Relaxed crystal structures

LaSiN2 (Cmce), relaxed in r2SCAN:
{"group": "Cmce", "cell": {"a": 5.511, "b": 11.335, "c": 7.004}, "sites": [["La", "8f", 0, 0.1668, 0.0675], ["Si", "8f", 0, 0.0591, 0.6509], ["N", "8e", 0.25, 0.366, 0.25], ["N", "8f", 0, 0.0957, 0.4005]]}

Y4SiN4 (Cmcm), relaxed in r2SCAN:
{"group": "Cmcm", "cell": {"a": 3.488, "b": 43.36, "c": 3.528}, "sites": [["Y", "4c", 0, 0.0548, 0.25], ["Y", "4c", 0, 0.1667, 0.25], ["Y", "4c", 0, 0.2778, 0.25], ["Y", "4c", 0, 0.3889, 0.25], ["Si", "4c", 0, 0.4849, 0.25], ["N", "4c", 0, 0.1087, 0.25], ["N", "4c", 0, 0.2218, 0.25], ["N", "4c", 0, 0.3344, 0.25], ["N", "4c", 0, 0.4441, 0.25]]}

Nd3SiN3 (P21/m), relaxed in r2SCAN:
{"group": "P2_1/m", "cell": {"a": 3.695, "b": 3.75, "c": 17.175, "beta": 95.74}, "sites": [["Nd", "2e", 0.4216, 0.25, 0.8698], ["Nd", "2e", 0.284, 0.25, 0.5732], ["Nd", "2e", 0.1474, 0.25, 0.2803], ["Si", "2e", 0.0494, 0.25, 0.033], ["N", "2e", 0.3554, 0.25, 0.7272], ["N", "2e", 0.2151, 0.25, 0.4252], ["N", "2e", 0.0755, 0.25, 0.134]]}

EuSiN2 (P21/c), relaxed in r2SCAN:
{"group": "P2_1/c", "cell": {"a": 5.94, "b": 7.167, "c": 5.489, "beta": 112.58}, "sites": [["Eu", "4e", 0.3435, 0.5692, 0.1792], ["Si", "4e", 0.1095, 0.1423, 0.0666], ["N", "4e", 0.2054, 0.5931, 0.5769], ["N", "4e", 0.2264, 0.2256, 0.3835]]}

ThSiN (R-3m), relaxed in r2SCAN:
{"group": "R-3m", "cell": {"a": 3.966, "c": 25.549}, "sites": [["Th", "6c", 0, 0, 0.109], ["Si", "6c", 0, 0, 0.3503], ["N", "6c", 0, 0, 0.2017]]}
